Relaxed structures from a DFT study of CH3C(CH2)CH2 adsorbed on Ru(10-11)

They can include metastable forms and reference structures, such as a clean host or a free molecule. Learned potentials proposed many of the starting structures, and made any amorphous part.

A slab (C4H7Ru56), relaxed in rev-vdW-DF2 with the first 28 atoms held:
67
Lattice="9.7555 0 0 -4.8777 9.4871 0 0 0 25" pbc="T T F"
Ru 3.493 0 6
Ru 8.371 1.355 6
Ru 3.493 2.711 6
Ru -1.385 4.066 6
Ru 3.493 5.421 6
Ru -1.385 6.777 6
Ru 3.493 8.132 6
Ru 0.866 0 6.343
Ru 5.743 1.355 6.343
Ru 0.866 2.711 6.343
Ru 5.744 4.066 6.343
Ru 0.866 5.421 6.343
Ru 5.744 6.777 6.343
Ru 0.866 8.132 6.343
Ru 7.241 0 8.058
Ru 2.363 1.355 8.058
Ru 7.241 2.711 8.058
Ru 2.363 4.066 8.058
Ru -2.515 5.421 8.058
Ru 2.363 6.777 8.058
Ru -2.515 8.132 8.058
Ru 4.614 0 8.401
Ru -0.264 1.355 8.401
Ru 4.614 2.711 8.401
Ru -0.264 4.066 8.401
Ru 4.614 5.421 8.401
Ru -0.264 6.777 8.401
Ru 4.614 8.132 8.401
Ru 1.219 0.009 10.156
Ru 6.103 1.365 10.156
Ru 1.227 2.723 10.151
Ru 6.112 4.074 10.163
Ru 1.226 5.423 10.151
Ru 6.102 6.781 10.155
Ru 1.218 8.137 10.158
Ru 8.342 0.013 10.496
Ru 3.479 1.351 10.482
Ru 8.344 2.71 10.481
Ru 3.496 4.071 10.478
Ru -1.411 5.433 10.481
Ru 3.476 6.794 10.48
Ru -1.413 8.13 10.499
Ru 5.012 0.002 12.142
Ru 0.151 1.359 12.129
Ru 4.977 2.711 12.133
Ru 0.158 4.07 12.119
Ru 4.975 5.439 12.132
Ru 0.153 6.783 12.132
Ru 5.012 8.146 12.141
Ru 2.351 0.009 12.43
Ru 2.353 2.716 12.427
Ru 2.352 5.427 12.425
Ru 2.352 8.137 12.432
Ru 7.222 1.339 12.466
Ru -2.536 6.808 12.468
Ru 7.249 4.074 12.568
C 7.641 2.86 14.399
C -2.118 5.314 14.392
H -1.044 2.835 14.622
H -1.048 5.341 14.616
H 7.111 1.923 14.683
C 6.906 4.086 14.65
H -2.65 6.249 14.681
H 4.964 3.19 14.988
H 4.957 4.975 14.975
C 5.539 4.087 15.273
H 5.636 4.096 16.374

A slab (C4H7Ru56), relaxed in rev-vdW-DF2 with the first 28 atoms held:
67
Lattice="9.7555 0 0 -4.8777 9.4871 0 0 0 25" pbc="T T F"
Ru 3.493 0 6
Ru 8.371 1.355 6
Ru 3.493 2.711 6
Ru -1.385 4.066 6
Ru 3.493 5.421 6
Ru -1.385 6.777 6
Ru 3.493 8.132 6
Ru 0.866 0 6.343
Ru 5.743 1.355 6.343
Ru 0.866 2.711 6.343
Ru 5.744 4.066 6.343
Ru 0.866 5.421 6.343
Ru 5.744 6.777 6.343
Ru 0.866 8.132 6.343
Ru 7.241 0 8.058
Ru 2.363 1.355 8.058
Ru 7.241 2.711 8.058
Ru 2.363 4.066 8.058
Ru -2.515 5.421 8.058
Ru 2.363 6.777 8.058
Ru -2.515 8.132 8.058
Ru 4.614 0 8.401
Ru -0.264 1.355 8.401
Ru 4.614 2.711 8.401
Ru -0.264 4.066 8.401
Ru 4.614 5.421 8.401
Ru -0.264 6.777 8.401
Ru 4.614 8.132 8.401
Ru 6.1 1.356 10.15
Ru 1.223 2.725 10.148
Ru 1.214 5.435 10.103
Ru 1.216 8.133 10.104
Ru 6.095 4.081 10.165
Ru 6.09 6.782 10.173
Ru -3.661 9.486 10.164
Ru 3.466 1.358 10.482
Ru 8.348 2.718 10.482
Ru 3.468 4.078 10.492
Ru -1.409 5.427 10.48
Ru 3.457 6.781 10.514
Ru -1.408 8.136 10.481
Ru 3.471 9.486 10.496
Ru 0.139 1.381 12.133
Ru 5.018 2.695 12.13
Ru 0.163 4.09 12.137
Ru 0.144 6.782 12.13
Ru 0.166 9.477 12.136
Ru 5.025 5.407 12.198
Ru 5.027 8.154 12.198
Ru 2.384 0.021 12.427
Ru 7.224 1.381 12.422
Ru 2.346 2.698 12.418
Ru 7.262 4.056 12.43
Ru -2.478 6.78 12.434
Ru 2.33 5.416 12.534
Ru 2.331 8.151 12.537
H 4.887 5.601 14.106
H 4.898 7.96 14.104
C 3.731 5.525 14.15
C 3.742 8.044 14.15
C 3.09 6.788 14.488
H 3.497 4.67 14.796
H 3.515 8.903 14.793
H 1.4 5.907 15.53
H 1.411 7.686 15.534
C 2.048 6.792 15.585
H 2.56 6.787 16.566

A slab (C4H7Ru56), relaxed in rev-vdW-DF2 with the first 28 atoms held:
67
Lattice="9.7555 0 0 -4.8777 9.4871 0 0 0 25" pbc="T T F"
Ru 3.493 0 6
Ru 8.371 1.355 6
Ru 3.493 2.711 6
Ru -1.385 4.066 6
Ru 3.493 5.421 6
Ru -1.385 6.777 6
Ru 3.493 8.132 6
Ru 0.866 0 6.343
Ru 5.743 1.355 6.343
Ru 0.866 2.711 6.343
Ru 5.744 4.066 6.343
Ru 0.866 5.421 6.343
Ru 5.744 6.777 6.343
Ru 0.866 8.132 6.343
Ru 7.241 0 8.058
Ru 2.363 1.355 8.058
Ru 7.241 2.711 8.058
Ru 2.363 4.066 8.058
Ru -2.515 5.421 8.058
Ru 2.363 6.777 8.058
Ru -2.515 8.132 8.058
Ru 4.614 0 8.401
Ru -0.264 1.355 8.401
Ru 4.614 2.711 8.401
Ru -0.264 4.066 8.401
Ru 4.614 5.421 8.401
Ru -0.264 6.777 8.401
Ru 4.614 8.132 8.401
Ru 1.225 5.431 10.149
Ru 1.235 8.139 10.133
Ru 1.224 0.009 10.165
Ru 6.092 1.364 10.155
Ru 1.214 2.716 10.156
Ru 6.096 4.074 10.15
Ru 6.11 6.78 10.165
Ru 3.463 1.363 10.504
Ru 8.349 2.72 10.49
Ru 3.484 4.078 10.498
Ru -1.414 5.428 10.473
Ru 3.496 6.776 10.495
Ru -1.403 8.157 10.455
Ru 3.485 9.485 10.483
Ru 5.022 0.005 12.129
Ru 0.124 1.371 12.146
Ru 0.12 4.079 12.14
Ru 0.14 6.783 12.116
Ru 5.005 2.708 12.155
Ru 5.016 5.455 12.198
Ru 4.99 8.112 12.166
Ru 7.217 1.358 12.426
Ru 2.336 2.726 12.431
Ru 7.231 4.032 12.421
Ru 2.322 5.427 12.422
Ru 2.314 8.133 12.411
Ru 2.372 0.045 12.478
Ru -2.419 6.772 12.526
C 5.241 6.865 14.066
H 4.692 7.863 14.175
C -2.314 8.051 14.337
H -2.875 9.041 14.408
H 4.574 6.113 14.529
C -3.128 6.874 14.546
H -1.352 8.09 14.852
H 6.674 4.809 15.19
H -1.58 5.717 15.528
C -2.675 5.791 15.491
H -3.045 6.006 16.51

A slab (C4H7Ru56), relaxed in rev-vdW-DF2 with the first 28 atoms held:
67
Lattice="9.7555 0 0 -4.8777 9.4871 0 0 0 25" pbc="T T F"
Ru 3.493 0 6
Ru 8.371 1.355 6
Ru 3.493 2.711 6
Ru -1.385 4.066 6
Ru 3.493 5.421 6
Ru -1.385 6.777 6
Ru 3.493 8.132 6
Ru 0.866 0 6.343
Ru 5.743 1.355 6.343
Ru 0.866 2.711 6.343
Ru 5.744 4.066 6.343
Ru 0.866 5.421 6.343
Ru 5.744 6.777 6.343
Ru 0.866 8.132 6.343
Ru 7.241 0 8.058
Ru 2.363 1.355 8.058
Ru 7.241 2.711 8.058
Ru 2.363 4.066 8.058
Ru -2.515 5.421 8.058
Ru 2.363 6.777 8.058
Ru -2.515 8.132 8.058
Ru 4.614 0 8.401
Ru -0.264 1.355 8.401
Ru 4.614 2.711 8.401
Ru -0.264 4.066 8.401
Ru 4.614 5.421 8.401
Ru -0.264 6.777 8.401
Ru 4.614 8.132 8.401
Ru 1.213 0.005 10.138
Ru 6.103 1.36 10.144
Ru 1.226 8.141 10.145
Ru 1.217 2.717 10.167
Ru 6.092 4.071 10.153
Ru 1.215 5.429 10.153
Ru 6.095 6.784 10.165
Ru 8.383 0.005 10.499
Ru 3.469 1.356 10.49
Ru 8.359 2.714 10.487
Ru 3.464 4.063 10.492
Ru -1.411 5.434 10.49
Ru 3.481 6.782 10.488
Ru -1.405 8.137 10.489
Ru 5.028 0.004 12.139
Ru 5.021 2.708 12.145
Ru 0.112 4.101 12.14
Ru 4.993 5.397 12.137
Ru 0.141 6.791 12.147
Ru 0.129 1.386 12.179
Ru 5.009 8.113 12.18
Ru 7.207 1.363 12.417
Ru 7.212 4.069 12.424
Ru 2.335 5.432 12.423
Ru 2.33 8.14 12.418
Ru 2.422 0.004 12.483
Ru 2.363 2.77 12.453
Ru -2.516 6.73 12.452
C 1.354 1.257 14.113
C -3.536 8.245 14.121
H 0.205 1.267 14.175
H 5.072 8.245 14.184
C 1.969 0.006 14.55
H 1.735 2.169 14.622
H -3.16 7.334 14.632
H 3.705 0.892 15.475
H -1.18 8.599 15.479
C 3.065 0.005 15.579
H 2.627 0.008 16.595

A slab (C4H7Ru56), relaxed in rev-vdW-DF2 with the first 28 atoms held:
67
Lattice="9.7555 0 0 -4.8777 9.4871 0 0 0 25" pbc="T T F"
Ru 3.493 0 6
Ru 8.371 1.355 6
Ru 3.493 2.711 6
Ru -1.385 4.066 6
Ru 3.493 5.421 6
Ru -1.385 6.777 6
Ru 3.493 8.132 6
Ru 0.866 0 6.343
Ru 5.743 1.355 6.343
Ru 0.866 2.711 6.343
Ru 5.744 4.066 6.343
Ru 0.866 5.421 6.343
Ru 5.744 6.777 6.343
Ru 0.866 8.132 6.343
Ru 7.241 0 8.058
Ru 2.363 1.355 8.058
Ru 7.241 2.711 8.058
Ru 2.363 4.066 8.058
Ru -2.515 5.421 8.058
Ru 2.363 6.777 8.058
Ru -2.515 8.132 8.058
Ru 4.614 0 8.401
Ru -0.264 1.355 8.401
Ru 4.614 2.711 8.401
Ru -0.264 4.066 8.401
Ru 4.614 5.421 8.401
Ru -0.264 6.777 8.401
Ru 4.614 8.132 8.401
Ru 6.111 4.072 10.149
Ru 1.231 5.43 10.143
Ru 1.218 0.009 10.154
Ru 6.096 1.363 10.154
Ru 1.221 2.721 10.15
Ru 6.108 6.781 10.17
Ru 1.221 8.135 10.154
Ru 8.349 0.017 10.482
Ru 3.471 1.356 10.487
Ru 8.353 2.715 10.494
Ru 3.501 4.083 10.493
Ru -1.405 5.42 10.465
Ru 3.499 6.777 10.489
Ru -1.411 8.134 10.492
Ru 5.008 0.001 12.148
Ru 5.005 2.696 12.143
Ru 0.152 4.064 12.127
Ru 0.133 6.785 12.129
Ru 5.005 8.169 12.137
Ru 0.13 1.369 12.151
Ru 4.966 5.452 12.195
Ru 2.341 0.034 12.425
Ru 7.221 1.347 12.428
Ru 2.351 2.72 12.423
Ru 2.322 5.439 12.415
Ru 2.341 8.136 12.42
Ru 7.263 4.036 12.457
Ru -2.493 6.786 12.534
C -2.205 5.484 14.281
C 5.08 5.771 14.319
H 7.31 4.36 14.372
C 6.423 6.34 14.551
H 4.969 4.734 14.683
H 4.265 6.401 14.7
H -1.246 5.681 14.767
H -3.923 8.299 15.268
H -2.179 7.96 15.443
C -3.184 7.514 15.49
H -3.36 7.171 16.528
